Relaxed point defects in CuIn2Mg4AgAlLiS10 (P21)

Each is one defect in a periodic cell, named by the atoms that it adds and removes. Nearby atoms may have rearranged, and its site needn't be the most stable one. Unless it was free, the lattice is the bulk crystal's, which may come from another functional.

Mg in place of one S atom (Ag4Al4Cu4In8Li4Mg17S39, charge -1, atomic moments summing to 0.6 μB), loosely relaxed in r2SCAN:
80
Lattice="8.0104 -6.4714 0.0352 8.0104 6.4714 0.0352 -1.9286 0 17.0889" pbc="T T T"
S 6.062 -0.784 1.025
In 6.094 3.197 1.038
In 5.959 -3.269 1.113
S 14.029 -0.787 1.06
Cu 10.046 -3.206 1.17
S 2.047 -0.943 1.194
S 10.049 -0.906 1.239
Cu 10.055 3.202 1.257
S 8.088 -4.055 2.119
S 3.992 2.397 2.056
Mg -0.004 -0.031 2.192
Mg 4.079 -0.047 2.243
Mg 8.022 -0.063 2.316
Mg 12.066 -0.057 2.331
S 8.108 2.41 2.279
S 11.949 2.409 2.367
Mg 4.195 2.946 4.382
Mg 7.953 -3.518 4.465
S 7.993 -0.989 4.642
S 12.172 -0.98 4.646
S 4.277 -0.734 4.554
Mg 8.015 3.349 4.564
S 7.88 5.808 4.56
Mg 4.054 -3.175 4.653
Ag 2.097 1.774 5.546
S 6.148 2.173 5.641
S 5.987 -4.283 5.69
Al 6.105 -0.096 5.661
Al 14.034 -0.08 5.697
Mg 10.096 -1.758 5.824
S 9.987 3.009 5.838
Ag 9.842 0.964 6.909
S 1.953 0.034 7.559
S 6.158 5.528 7.742
S 6.069 -0.865 7.783
Li 6.036 -3.333 8.007
Li 6.104 3.076 7.965
In 9.678 -3.797 8.122
S 10.07 -1.007 8.171
In 9.979 3.785 8.546
In 4.032 0.113 8.907
S 12.091 2.272 9.021
Li 0.024 -0.099 9.093
In 12.23 -0.128 9.113
S 4.038 2.583 9.078
Li 7.973 -0.183 9.219
S 7.899 2.224 9.382
S 7.692 -4.195 9.586
S 4.076 -0.73 11.285
Ag 4.04 -3.308 11.352
Al 8.002 3.088 11.428
S 8.038 5.375 11.405
S 8.059 -1.078 11.507
S 12.127 -0.795 11.501
Al 7.954 -3.334 11.606
Ag 3.993 3.116 11.557
Mg 2.012 -0.141 12.44
Mg 6.076 -0.095 12.528
Mg 10.045 -0.069 12.519
S 9.861 2.375 12.545
Mg 14.15 -0.063 12.6
S 1.802 2.312 12.566
S 6.211 2.348 12.592
S 6.119 -4.082 12.682
S 2.193 -0.828 14.816
Mg 10.047 3.188 14.832
Mg 10.081 -3.277 14.852
S 6.027 -0.825 14.887
S 10.194 -0.82 14.871
Mg 6.163 3.198 14.853
S 6.044 5.649 14.904
Mg 6.093 -3.274 14.951
S 4.119 2.3 15.827
S 4.032 -4.171 15.901
Cu 4.096 -0.019 15.907
Cu 12.109 -0.018 15.945
In 0.125 -0.032 15.966
In 8.113 -0.028 15.989
S 8.113 -4.021 16.09
S 8.11 2.455 16.134

Mg in place of one Ag atom (Ag3Al4Cu4In8Li4Mg17S40, charge +1), loosely relaxed in r2SCAN:
80
Lattice="8.0104 -6.4714 0.0352 8.0104 6.4714 0.0352 -1.9286 0 17.0889" pbc="T T T"
S 6.002 -0.74 1.045
In 6 -3.225 1.109
S 14.009 -0.739 1.075
In 5.989 3.247 1.107
Cu 10.018 -3.2 1.227
S 2.002 -0.889 1.221
Cu 10.018 3.26 1.231
S 10.013 -0.884 1.258
Mg -0.038 0.011 2.201
Mg 4.026 0.013 2.234
S 8.072 2.471 2.25
S 8.082 -4.013 2.251
Mg 7.975 0.013 2.263
Mg 12.036 0.018 2.289
S 3.915 2.462 2.268
S 11.934 2.476 2.305
Mg 4.042 -3.267 4.592
Mg 7.944 -3.264 4.558
S 4.09 -0.752 4.63
S 7.795 -0.808 4.593
S 12.22 -0.805 4.614
Mg 4.034 3.21 4.589
Mg 7.929 3.205 4.555
S 7.909 5.714 4.635
Ag 10.008 0.026 5.612
S 6.008 -4.206 5.705
S 9.968 -4.056 5.75
Mg 1.985 -0.046 5.709
Al 5.996 0.008 5.69
Al 14.012 0.007 5.725
S 5.996 2.265 5.706
S 9.963 2.599 5.731
S 6.075 -0.803 7.799
S 14.104 -0.793 7.835
Li 6.109 -3.259 7.968
S 1.986 -0.745 8.025
Li 6.12 3.225 7.961
S 9.992 -0.776 8.053
In 9.996 3.203 8.13
In 9.999 -3.235 8.156
S 4.105 -4.001 9.051
In 4.123 0.023 9.079
In 12.094 -0.005 9.082
S 4.118 2.484 9.054
Li -0.035 -0.023 9.179
Li 7.999 -0.033 9.194
S 8.003 -4.043 9.353
S 8.003 2.435 9.351
S 0.084 -0.989 11.409
S 8.09 -0.989 11.441
S 4.117 -0.698 11.419
S 12.132 -0.688 11.447
Ag 4.083 -3.252 11.52
Al 8.087 -3.249 11.494
Ag 4.087 3.237 11.53
Al 8.092 3.222 11.494
Mg 2.04 -0.028 12.528
S 1.895 2.428 12.535
S 6.265 -4.049 12.56
Mg 6.155 -0.035 12.588
Mg 10.053 -0.031 12.556
Mg 14.163 -0.033 12.62
S 6.267 2.42 12.559
S 9.905 2.426 12.576
Mg 6.124 -3.238 14.877
Mg 10.055 -3.23 14.882
S 2.166 -0.778 14.86
S 6.009 -0.783 14.908
S 10.176 -0.775 14.892
Mg 6.123 3.231 14.877
Mg 10.057 3.237 14.888
S 6.01 5.688 14.906
S 4.078 -4.129 15.896
Cu 4.075 0.029 15.927
S 4.072 2.343 15.893
In 0.085 0.009 15.979
In 8.096 0.01 16.019
Cu 12.087 0.029 15.957
S 8.09 -3.979 16.125
S 8.088 2.493 16.126

Mg in place of one Cu atom (Ag4Al4Cu3In8Li4Mg17S40, charge +1), loosely relaxed in r2SCAN:
80
Lattice="8.0104 -6.4714 0.0352 8.0104 6.4714 0.0352 -1.9286 0 17.0889" pbc="T T T"
S 6.007 -0.724 1.023
In 5.929 -3.198 1.102
S 13.996 -0.725 1.055
In 6.053 3.273 1.102
Mg 10.011 -3.247 1.224
S 2.004 -0.843 1.216
S 10.015 -0.809 1.246
Cu 10.016 3.297 1.234
S 7.983 -4.039 2.305
Mg -0.064 -0.049 2.265
Mg 4.049 -0.042 2.303
Mg 7.941 0.036 2.309
Mg 12.067 0.039 2.344
S 4.005 2.44 2.323
S 8.087 2.484 2.264
S 11.913 2.487 2.319
Mg 4.026 -3.261 4.648
S 4.195 -0.811 4.602
S 7.83 -0.806 4.593
S 12.203 -0.812 4.622
Mg 7.944 3.216 4.606
S 7.826 5.667 4.607
Mg 7.914 -3.252 4.652
Mg 4.056 3.214 4.695
Ag 2.005 -0.003 5.625
S 5.984 -4.235 5.73
S 9.963 -3.925 5.74
Al 6.013 -0.022 5.7
Ag 10.016 -0.005 5.66
Al 14.014 -0.022 5.735
S 6.022 2.237 5.728
S 9.962 2.539 5.749
S 6.089 -0.825 7.813
S 14.091 -0.825 7.847
Li 6.103 -3.271 7.981
Li 6.121 3.199 7.98
In 10.004 -3.246 8.134
S 1.968 -0.777 8.066
S 9.979 -0.78 8.1
In 10 3.226 8.131
In 4.087 -0.013 9.033
S 4.114 2.454 9.048
S 4.105 -4.016 9.059
In 12.094 -0.01 9.07
Li -0.03 -0.038 9.164
Li 7.984 -0.037 9.202
S 8.004 -4.056 9.344
S 8.009 2.413 9.357
S 0.079 -1 11.418
S 4.126 -0.7 11.412
S 12.136 -0.7 11.447
Al 8.087 -3.256 11.461
Ag 4.074 -3.244 11.501
S 8.09 -0.999 11.456
Ag 4.093 3.228 11.493
Al 8.089 3.213 11.473
S 6.263 -4.056 12.537
Mg 2.05 -0.036 12.483
Mg 10.063 -0.029 12.518
S 1.898 2.418 12.508
Mg 6.148 -0.028 12.557
Mg 14.16 -0.036 12.593
S 6.267 2.421 12.559
S 9.902 2.42 12.571
Mg 6.082 -3.22 14.809
Mg 10.101 -3.213 14.809
S 2.179 -0.772 14.842
S 6.009 -0.77 14.901
S 10.184 -0.762 14.882
Mg 6.123 3.234 14.852
Mg 10.06 3.241 14.856
S 6.001 5.693 14.897
S 4.075 -4.114 15.897
Cu 4.075 0.044 15.912
Cu 12.089 0.045 15.946
S 4.074 2.358 15.896
S 8.093 -3.995 16.02
In 0.089 -0.052 15.953
In 8.101 0.052 15.953
S 8.092 2.522 16.127

Al in place of one S atom (Ag4Al5Cu4In8Li4Mg16S39, charge +1), loosely relaxed in r2SCAN:
80
Lattice="8.0104 -6.4714 0.0352 8.0104 6.4714 0.0352 -1.9286 0 17.0889" pbc="T T T"
S 6.047 -0.683 1.048
S 14.056 -0.718 1.03
In 6.047 -3.158 1.126
In 6.005 3.27 1.105
Cu 10.054 -3.164 1.241
S 2.023 -0.848 1.217
S 10.029 -0.849 1.22
Cu 10.02 3.305 1.204
Mg 12.064 0.144 2.115
Mg -0.021 0.039 2.203
Mg 4.051 0.047 2.246
S 8.098 2.487 2.237
S 8.126 -3.977 2.307
Mg 8.02 0.026 2.299
S 3.933 2.505 2.315
S 11.957 2.58 2.284
S 12.211 -0.637 4.404
Mg 8.018 3.264 4.53
Mg 7.877 -3.303 4.612
Mg 4.054 -3.19 4.591
S 7.889 -0.865 4.629
S 4.184 -0.703 4.604
Mg 4.203 3.323 4.594
S 7.823 5.736 4.592
Al 13.948 0.037 5.616
Ag 1.98 -0.103 5.663
Al 6.065 0 5.669
Ag 10.091 0.036 5.677
S 6.157 2.242 5.688
S 10.007 2.597 5.73
S 5.961 -4.191 5.793
Al 11.59 -2.341 7.108
In 9.399 -4.249 7.321
S 13.694 -0.99 7.692
S 6.056 -0.763 7.804
Li 6.068 -3.203 8.05
S 10.067 -0.9 8.073
S 1.874 -0.752 8.128
Li 6.094 2.918 8.055
In 9.935 3.236 8.107
S 3.766 2.505 8.884
In 4.061 0.036 9.028
S 4.045 -3.889 9.099
Li -0.23 -0.152 9.246
Li 8.016 -0.122 9.165
In 11.959 0.168 9.222
S 7.804 -4.196 9.375
S 8.018 2.361 9.384
Al 8.057 -3.302 11.435
S 8.085 -1.028 11.408
S 4.103 -0.641 11.385
Ag 4.031 3.202 11.37
S 0.056 -1.032 11.453
S 12.133 -0.706 11.486
Al 8.074 3.185 11.52
Ag 4.059 -3.189 11.597
Mg 2.026 -0.021 12.516
Mg 6.158 -0.047 12.549
S 1.87 2.424 12.515
S 6.203 2.414 12.511
S 6.239 -4.028 12.591
Mg 10.026 -0.069 12.565
Mg 14.159 -0.001 12.643
S 9.888 2.394 12.599
Mg 6.107 3.233 14.842
Mg 6.128 -3.22 14.895
Mg 10.042 -3.23 14.865
S 2.175 -0.765 14.854
S 5.999 -0.767 14.878
S 10.173 -0.771 14.897
Mg 10.063 3.25 14.898
S 6.015 5.691 14.905
S 4.085 -4.1 15.926
Cu 4.082 0.054 15.918
Cu 12.092 0.056 15.928
S 4.064 2.367 15.888
In 0.089 0.021 15.971
In 8.075 0.03 15.984
S 8.092 -3.964 16.144
S 8.075 2.512 16.106

Al in place of one S atom (Ag4Al5Cu4In8Li4Mg16S39, charge +3), relaxed in r2SCAN:
80
Lattice="8.0104 -6.4714 0.0352 8.0104 6.4714 0.0352 -1.9286 0 17.0889" pbc="T T T"
Mg 12.071 1.017 0.211
S 6.188 -0.684 1.063
S 2.105 -0.937 1.217
In 6.056 3.242 1.21
In 6.238 -3.116 1.26
Cu 10.167 -2.999 1.251
S 13.932 -0.637 1.291
Cu 10.124 3.215 1.26
S 10.388 -0.685 1.428
Mg 4.139 0.013 2.178
S 8.286 -3.972 2.28
Mg 0.107 0.04 2.261
S 12.1 2.356 2.346
S 3.973 2.473 2.289
S 8.164 2.526 2.299
Mg 8.162 0.079 2.352
Al 12.374 -0.027 3.05
S 7.727 5.691 4.541
Mg 7.986 -3.297 4.625
S 7.835 -0.862 4.565
S 4.157 -0.603 4.582
Mg 7.95 3.256 4.632
Mg 4.007 -3.085 4.696
Mg 3.989 2.174 4.702
Al 13.842 0.068 5.502
S 5.956 -4.154 5.641
Al 6.088 -0.058 5.745
Ag 1.808 -0.019 5.727
S 9.992 2.582 5.749
S 9.942 -3.926 5.844
S 6.103 2.193 5.792
Ag 9.627 0.146 5.954
S 13.9 -0.817 7.595
S 6.073 -0.907 7.818
Li 6.122 -3.354 7.99
Li 6.083 3.232 8.006
S 1.943 -0.819 8.104
S 9.936 -0.837 8.182
In 9.993 3.191 8.197
In 10.005 -3.306 8.252
S 4.108 -4.042 9.084
Li -0.129 -0.104 9.114
In 4.08 -0.062 9.051
In 12.068 -0.027 9.08
S 4.132 2.404 9.11
Li 7.934 -0.097 9.283
S 7.991 -4.117 9.424
S 7.976 2.378 9.377
S 0.072 -1.047 11.418
S 4.105 -0.755 11.426
Ag 4.106 -3.296 11.539
Al 8.079 -3.311 11.54
S 12.14 -0.771 11.453
Al 8.092 3.17 11.5
S 8.087 -1.05 11.563
Ag 4.124 3.145 11.571
Mg 2.033 -0.038 12.471
S 6.253 -4.144 12.603
Mg 6.112 -0.065 12.558
Mg 10.088 -0.071 12.555
Mg 14.158 -0.122 12.615
S 1.904 2.407 12.595
S 9.921 2.378 12.589
S 6.302 2.375 12.658
Mg 10.065 3.289 14.809
Mg 6.105 -3.374 14.869
Mg 10.11 -3.276 14.911
S 5.848 -0.908 14.909
S 2.168 -0.75 14.864
Mg 6.198 3.184 14.941
S 10.202 -0.775 15.016
S 6.074 5.649 14.984
In 7.919 -0.278 15.93
Cu 12.214 -0.069 16.043
In 0.142 0.064 16.019
Cu 4.022 0.068 15.964
S 4.135 2.376 15.986
S 4.003 -4.152 16.058
S 8.101 -3.91 16.185
S 8.222 2.289 16.191

Al in place of one S atom (Ag4Al5Cu4In8Li4Mg16S39, charge +5), relaxed in r2SCAN:
80
Lattice="8.0104 -6.4714 0.0352 8.0104 6.4714 0.0352 -1.9286 0 17.0889" pbc="T T T"
S 6.096 -0.697 1.058
In 6.234 -3.123 1.208
Cu 10.11 -3.094 1.236
S 2.033 -0.939 1.229
S 13.909 -0.69 1.244
In 5.999 3.135 1.221
Cu 10.035 3.228 1.203
S 10.24 -0.757 1.278
Mg 4.064 -0.021 2.222
S 8.231 -3.973 2.306
Al 12.065 -0.002 2.3
Mg 0.07 0.062 2.302
Mg 8.063 0.078 2.319
S 12.002 2.27 2.263
S 3.906 2.459 2.325
S 8.128 2.512 2.298
S 7.817 -0.823 4.546
S 7.646 5.58 4.534
Mg 8.03 -3.221 4.643
S 4.13 -0.67 4.623
Mg 3.948 2.123 4.739
Mg 7.959 3.133 4.67
Mg 4.021 -3.157 4.798
S 6.052 -4.189 5.713
Ag 1.72 -0.081 5.747
Al 6.071 -0.069 5.771
S 6.062 2.178 5.804
S 10.006 2.519 5.787
S 9.906 -4.003 5.883
Ag 9.532 0.106 6.047
Al 14.651 0.216 6.173
S 6.131 -0.898 7.839
S 6.188 5.603 7.955
Li 6.208 -3.285 8.063
S 1.97 -0.842 8.115
Li 6.182 3.13 8.055
S 10.079 -0.858 8.202
In 10.034 3.165 8.242
In 10.079 -3.317 8.293
In 4.117 -0.074 9.043
S 4.186 -4.037 9.065
S 4.197 2.385 9.117
In 12.154 -0.001 9.181
Li 8.036 -0.131 9.288
S 8.055 -4.113 9.435
Li 0.062 -0.088 9.353
S 8.04 2.323 9.405
S 4.053 -0.777 11.402
Ag 4.119 -3.3 11.519
Al 8.103 -3.291 11.539
S 0.093 -1.079 11.541
S 12.164 -0.812 11.507
Al 8.116 3.143 11.51
S 8.081 -1.037 11.583
Ag 4.157 3.104 11.567
Mg 6.054 -0.075 12.476
Mg 10.106 -0.074 12.509
Mg 2.042 0.028 12.478
S 6.267 -4.134 12.564
Mg 14.163 -0.093 12.625
S 9.956 2.354 12.57
S 1.927 2.46 12.608
S 6.321 2.34 12.651
Mg 10.037 3.424 14.685
Mg 6.117 -3.338 14.798
Mg 10.053 -3.252 14.924
S 5.737 -0.889 14.855
S 2.133 -0.665 14.878
Mg 6.069 3.251 14.857
S 10.174 -0.707 15.017
S 6.028 5.69 15
In 7.833 -0.108 15.61
S 3.992 -4.081 15.985
Cu 12.204 0.005 16.032
In 0.098 0.086 16.031
Cu 3.983 0.095 15.982
S 4.078 2.392 15.982
S 8.132 2.404 16.095
S 8.049 -3.9 16.175
Mg 10.066 1.217 16.902

Al in place of one S atom (Ag4Al5Cu4In8Li4Mg16S39, charge -1, atomic moments summing to 0.7 μB), relaxed in r2SCAN:
80
Lattice="8.0104 -6.4714 0.0352 8.0104 6.4714 0.0352 -1.9286 0 17.0889" pbc="T T T"
S 5.972 -0.705 1.017
In 5.933 -3.192 1.082
S 14.046 -0.708 1.056
In 6.046 3.277 1.076
S 10.016 -0.861 1.245
S 2.007 -0.848 1.236
Cu 10.016 3.307 1.23
Cu 10.014 -3.179 1.251
S 8.012 -3.97 2.17
S 8.094 2.447 2.224
S 3.98 2.504 2.185
Mg -0.028 0.047 2.281
Mg 7.956 0 2.257
Mg 12.061 0.001 2.285
Mg 4.023 0.051 2.307
S 11.906 2.447 2.279
Mg 7.838 -3.178 4.469
S 4.33 -0.963 4.512
Mg 4.144 3.274 4.507
S 7.749 5.529 4.543
Mg 4.047 -3.391 4.612
S 7.874 -0.738 4.594
S 12.199 -0.748 4.611
Mg 7.951 3.094 4.576
Ag 2.051 -0.409 5.499
Al 1.963 2.087 5.513
S 6.019 -4.25 5.726
Al 6.023 -0.031 5.688
Al 14.035 -0.033 5.725
S 6.011 2.223 5.723
Ag 10.042 -0.072 5.789
S 9.978 2.534 5.776
S 6.074 -0.807 7.811
S 14.1 -0.82 7.847
In 9.926 -3.335 7.931
Li 6.174 -3.271 8.005
Li 6.072 3.194 7.998
S 1.989 -0.802 8.061
S 9.978 -0.779 8.208
In 10.032 3.208 8.175
In 4.084 0.092 9.021
S 4.148 -4.015 9.067
Li -0.019 0.025 9.15
In 12.093 -0.022 9.085
S 4.104 2.522 9.145
Li 7.978 -0.035 9.224
S 8.003 2.43 9.363
S 7.957 -4.046 9.475
S 0.077 -0.973 11.413
S 4.111 -0.667 11.403
Ag 4.103 -3.212 11.496
Al 8.06 -3.231 11.525
S 8.072 -0.963 11.501
S 12.153 -0.661 11.487
Al 8.082 3.237 11.474
Ag 4.051 3.259 11.563
Mg 2.044 0.005 12.496
Mg 10.061 -0.01 12.542
S 6.242 -4.006 12.635
Mg 6.124 -0.005 12.585
Mg 14.175 0.019 12.619
S 1.87 2.45 12.59
S 6.274 2.444 12.57
S 9.906 2.449 12.554
S 2.158 -0.744 14.843
Mg 10.045 3.275 14.845
Mg 6.117 -3.201 14.92
Mg 10.055 -3.195 14.901
S 6.011 -0.749 14.917
S 10.175 -0.74 14.894
Mg 6.139 3.273 14.855
S 6.028 5.723 14.908
S 4.045 -4.09 15.862
Cu 4.068 0.067 15.914
S 4.097 2.384 15.852
In 0.093 0.042 16.003
In 8.098 0.049 16.021
Cu 12.095 0.064 15.952
S 8.093 -3.949 16.142
S 8.096 2.535 16.116

Al in place of one S atom (Ag4Al5Cu4In8Li4Mg16S39, charge -3), loosely relaxed in r2SCAN:
80
Lattice="8.0104 -6.4714 0.0352 8.0104 6.4714 0.0352 -1.9286 0 17.0889" pbc="T T T"
S 5.896 -0.645 1.024
In 5.906 -3.156 1.079
S 14.076 -0.674 1.066
In 6.008 3.282 1.099
S 10.002 -0.862 1.247
Cu 9.991 3.339 1.245
Cu 9.995 -3.198 1.341
S 1.993 -0.812 1.257
S 7.949 -3.898 2.239
S 8.09 2.434 2.208
Mg 7.919 -0.01 2.26
Mg 12.069 -0.012 2.29
S 11.87 2.433 2.251
S 3.976 2.58 2.314
Mg -0.026 0.117 2.373
Mg 3.968 0.127 2.434
S 4.487 -1.103 4.459
S 7.72 5.459 4.535
Mg 4.008 -3.468 4.608
Mg 7.821 -3.139 4.621
S 7.915 -0.678 4.597
S 12.213 -0.717 4.605
Mg 7.961 3.058 4.573
Mg 4.095 3.297 4.734
Al 1.905 2.006 5.2
Ag 2.217 -0.359 5.45
Al 6.054 -0.052 5.695
Al 14.058 -0.051 5.716
S 5.942 -4.284 5.753
Ag 10.082 -0.03 5.793
S 6.065 2.192 5.751
S 9.965 2.545 5.819
In 10.047 -3.368 7.535
S 6.074 -0.842 7.821
S 6.129 5.605 7.806
Li 6.204 -3.32 8.011
S 2.009 -0.827 8.01
Li 6.114 3.148 8.008
S 9.994 -0.821 8.2
In 10.06 3.199 8.246
In 4.068 0.155 8.945
S 4.192 -4.08 9.104
In 12.118 -0.082 9.06
Li 0.024 0.068 9.083
S 4.126 2.562 9.146
Li 7.992 -0.102 9.219
S 8.041 -4.025 9.426
S 7.994 2.354 9.398
S 0.069 -0.986 11.391
S 4.097 -0.648 11.369
Al 8.053 -3.255 11.464
Ag 4.11 -3.191 11.484
S 8.063 -0.975 11.525
S 12.145 -0.675 11.505
Al 8.061 3.217 11.465
Ag 4.021 3.231 11.56
Mg 2.034 0.008 12.469
Mg 10.057 -0.006 12.536
S 6.248 -4.002 12.649
Mg 6.098 -0.002 12.57
Mg 14.174 0.026 12.599
S 6.267 2.449 12.6
S 1.837 2.45 12.609
S 9.899 2.456 12.551
S 2.135 -0.731 14.83
Mg 10.026 3.287 14.834
Mg 6.105 -3.198 14.93
Mg 10.04 -3.185 14.91
S 5.995 -0.741 14.912
S 10.16 -0.728 14.897
Mg 6.121 3.299 14.869
S 6.031 5.749 14.901
S 4.018 -4.077 15.823
S 4.085 2.401 15.82
Cu 4.052 0.089 15.914
In 0.09 0.062 16.029
In 8.08 0.061 16.038
Cu 12.089 0.078 15.968
S 8.082 2.557 16.117
S 8.083 -3.925 16.182

Al in place of one S atom (Ag4Al5Cu4In8Li4Mg16S39, charge +2, atomic moments summing to 0.4 μB), loosely relaxed in r2SCAN:
80
Lattice="8.0104 -6.4714 0.0352 8.0104 6.4714 0.0352 -1.9286 0 17.0889" pbc="T T T"
S 6.016 -0.728 1.034
In 6.014 -3.205 1.098
S 14.006 -0.735 1.066
In 6 3.254 1.061
Cu 10.012 -3.179 1.199
S 1.997 -0.895 1.217
S 9.997 -0.876 1.236
Cu 10.012 3.257 1.222
Mg -0.037 0.018 2.186
Mg 4.025 0.008 2.212
Mg 12.013 0.069 2.195
S 3.906 2.464 2.234
S 8.06 2.476 2.248
S 8.102 -4 2.277
Mg 7.978 0.019 2.263
S 11.944 2.515 2.306
Mg 7.775 -3.281 4.537
S 12.122 -0.773 4.544
Mg 4.23 3.234 4.468
Mg 7.968 3.28 4.524
Mg 4.003 -3.168 4.575
S 7.822 -0.844 4.608
S 4.126 -0.676 4.604
S 7.8 5.753 4.6
Al 13.928 0.023 5.618
Al 6.007 0.012 5.661
Ag 1.936 0.059 5.653
Ag 9.945 0.096 5.68
S 6.076 2.28 5.726
S 9.961 2.623 5.725
S 5.916 -4.207 5.77
Al 11.817 -2.238 7.269
In 9.485 -4.112 7.361
S 13.746 -0.967 7.736
S 6.073 -0.734 7.795
Li 6.082 -3.184 8.005
S 10.143 -0.921 8.03
S 1.905 -0.684 8.097
Li 6.204 2.866 8.12
In 9.959 3.298 8.087
S 3.829 2.553 8.872
In 4.093 0.033 9.039
S 4.07 -3.829 9.088
Li 8.05 -0.132 9.155
S 7.847 -4.148 9.317
Li -0.112 -0.085 9.31
In 11.959 0.245 9.277
S 8.109 2.349 9.398
Al 8.088 -3.284 11.418
S 8.111 -1.016 11.388
S 4.118 -0.613 11.386
Ag 4.07 3.218 11.415
S 0.071 -1.03 11.465
S 12.136 -0.696 11.498
Al 8.113 3.187 11.535
Ag 4.068 -3.158 11.615
S 6.263 -4.031 12.543
Mg 2.036 -0.024 12.533
S 1.895 2.422 12.482
S 6.235 2.409 12.501
Mg 6.184 -0.051 12.553
Mg 10.028 -0.064 12.594
S 9.92 2.398 12.613
Mg 14.171 -0.005 12.664
Mg 6.115 3.215 14.84
Mg 10.038 -3.254 14.851
Mg 6.124 -3.237 14.866
S 2.167 -0.78 14.86
S 6.004 -0.784 14.871
S 10.166 -0.799 14.909
Mg 10.057 3.237 14.917
S 5.999 5.672 14.916
S 4.085 -4.134 15.904
Cu 4.084 0.024 15.911
S 4.066 2.334 15.864
In 0.079 -0.004 15.978
In 8.075 0.008 15.996
Cu 12.078 0.029 15.952
S 8.082 -3.99 16.116
S 8.071 2.488 16.117

Al in place of one S atom (Ag4Al5Cu4In8Li4Mg16S39, charge +4, atomic moments summing to 0.4 μB), relaxed in r2SCAN:
80
Lattice="8.0104 -6.4714 0.0352 8.0104 6.4714 0.0352 -1.9286 0 17.0889" pbc="T T T"
S 6.082 -0.695 1.051
In 6.178 -3.127 1.226
Cu 10.102 -3.059 1.242
S 2.01 -0.931 1.224
S 13.838 -0.655 1.25
In 5.991 3.21 1.2
Cu 10.056 3.227 1.227
S 10.226 -0.718 1.252
Mg 4.047 -0.012 2.203
Mg 0.008 0.062 2.244
S 8.213 -3.972 2.285
Mg 8.059 0.086 2.289
S 12.012 2.3 2.302
S 3.905 2.461 2.295
S 8.111 2.525 2.283
Al 12.031 -0.099 2.646
S 7.818 -0.821 4.529
S 7.668 5.601 4.518
Mg 8.032 -3.227 4.614
S 4.138 -0.671 4.607
Mg 7.957 3.145 4.643
Mg 4.017 -3.18 4.691
Mg 3.961 2.175 4.703
S 6.044 -4.165 5.708
Ag 1.736 -0.067 5.731
Al 6.068 -0.065 5.746
S 6.067 2.187 5.796
S 10.009 2.551 5.773
S 9.917 -3.988 5.866
Ag 9.611 0.114 5.941
Al 14.579 0.213 6.107
S 6.134 -0.882 7.825
S 6.165 5.616 7.917
Li 6.185 3.137 8.045
Li 6.197 -3.276 8.052
S 1.984 -0.826 8.106
S 10.08 -0.838 8.143
In 10.042 3.182 8.219
In 10.071 -3.301 8.271
In 4.126 -0.06 9.046
S 4.181 -4.032 9.069
S 4.191 2.404 9.112
In 12.138 0.001 9.174
Li 0.057 -0.08 9.319
Li 8.048 -0.117 9.261
S 8.052 -4.102 9.425
S 8.053 2.339 9.401
S 4.086 -0.755 11.409
Ag 4.125 -3.282 11.525
Al 8.105 -3.293 11.542
S 0.098 -1.064 11.508
S 8.098 -1.036 11.546
S 12.152 -0.791 11.503
Al 8.125 3.156 11.515
Ag 4.15 3.123 11.571
Mg 6.098 -0.066 12.503
Mg 10.093 -0.063 12.545
Mg 2.051 -0.004 12.499
S 6.271 -4.133 12.576
Mg 14.167 -0.101 12.629
S 1.926 2.436 12.6
S 6.325 2.361 12.65
S 9.961 2.374 12.583
Mg 6.085 -3.355 14.831
S 5.767 -0.897 14.848
Mg 10.038 3.349 14.765
Mg 10.066 -3.255 14.917
S 2.135 -0.714 14.884
Mg 6.132 3.218 14.901
S 10.164 -0.74 15.004
S 6.038 5.668 14.984
In 7.843 -0.189 15.758
S 3.976 -4.127 16.017
Cu 12.196 -0.039 16.024
In 0.098 0.077 16.023
Cu 3.993 0.089 15.968
S 4.093 2.388 15.975
S 8.171 2.349 16.14
S 8.055 -3.904 16.169
Mg 10.086 1.078 17.106

Al in place of one S atom (Ag4Al5Cu4In8Li4Mg16S39, charge -2, atomic moments summing to 0.4 μB), relaxed in r2SCAN:
80
Lattice="8.0104 -6.4714 0.0352 8.0104 6.4714 0.0352 -1.9286 0 17.0889" pbc="T T T"
S 5.935 -0.671 1.016
In 5.937 -3.178 1.063
S 14.071 -0.68 1.065
In 6.02 3.288 1.086
S 10.009 -0.86 1.247
Cu 10.007 3.327 1.233
Cu 10.008 -3.195 1.326
S 1.999 -0.824 1.26
S 7.968 -3.913 2.236
S 8.091 2.438 2.204
S 11.894 2.431 2.248
Mg 7.935 -0.014 2.264
Mg 12.068 -0.02 2.299
Mg -0.024 0.108 2.34
S 3.995 2.548 2.276
Mg 4.009 0.1 2.361
S 4.383 -0.996 4.509
Mg 7.965 3.094 4.55
Mg 4.01 -3.404 4.573
Mg 7.755 -3.211 4.61
S 12.206 -0.792 4.612
S 7.882 -0.749 4.593
S 7.738 5.517 4.564
Mg 4.175 3.21 4.688
Al 9.927 -4.419 5.317
Ag 2.095 -0.432 5.496
Al 6.054 -0.04 5.7
Al 14.015 -0.047 5.734
S 5.884 -4.278 5.775
Ag 10.054 -0.069 5.752
S 6.116 2.203 5.784
S 9.972 2.533 5.769
In 9.977 -3.316 7.653
S 6.07 -0.829 7.824
S 6.099 5.634 7.825
Li 6.192 -3.297 8.018
Li 6.082 3.179 8.028
S 1.994 -0.82 8.052
S 9.986 -0.769 8.184
In 10.049 3.194 8.166
In 4.074 0.116 8.994
S 4.157 -4.021 9.099
Li 0 0.047 9.125
In 12.097 -0.032 9.075
S 4.083 2.531 9.121
Li 7.983 -0.055 9.21
S 8.031 -4.033 9.422
S 8.018 2.412 9.37
S 0.077 -0.973 11.404
S 4.107 -0.653 11.395
Ag 4.114 -3.197 11.516
Al 8.081 -3.241 11.472
S 8.073 -0.965 11.497
S 12.152 -0.666 11.493
Ag 4.047 3.24 11.536
Al 8.083 3.235 11.466
Mg 2.041 0.013 12.49
Mg 10.059 -0.011 12.541
S 6.268 -4.004 12.622
Mg 6.121 -0.007 12.579
Mg 14.176 0.023 12.614
S 6.275 2.446 12.568
S 1.867 2.454 12.596
S 9.906 2.451 12.551
S 2.146 -0.735 14.841
Mg 6.13 3.283 14.85
Mg 10.036 3.284 14.836
Mg 6.128 -3.201 14.912
Mg 10.037 -3.192 14.908
S 6.009 -0.745 14.917
S 10.167 -0.735 14.899
S 6.032 5.734 14.907
S 4.041 -4.082 15.817
S 4.088 2.4 15.833
Cu 4.062 0.082 15.914
In 0.09 0.05 16.025
In 8.092 0.057 16.036
Cu 12.093 0.073 15.959
S 8.087 2.546 16.111
S 8.086 -3.94 16.185
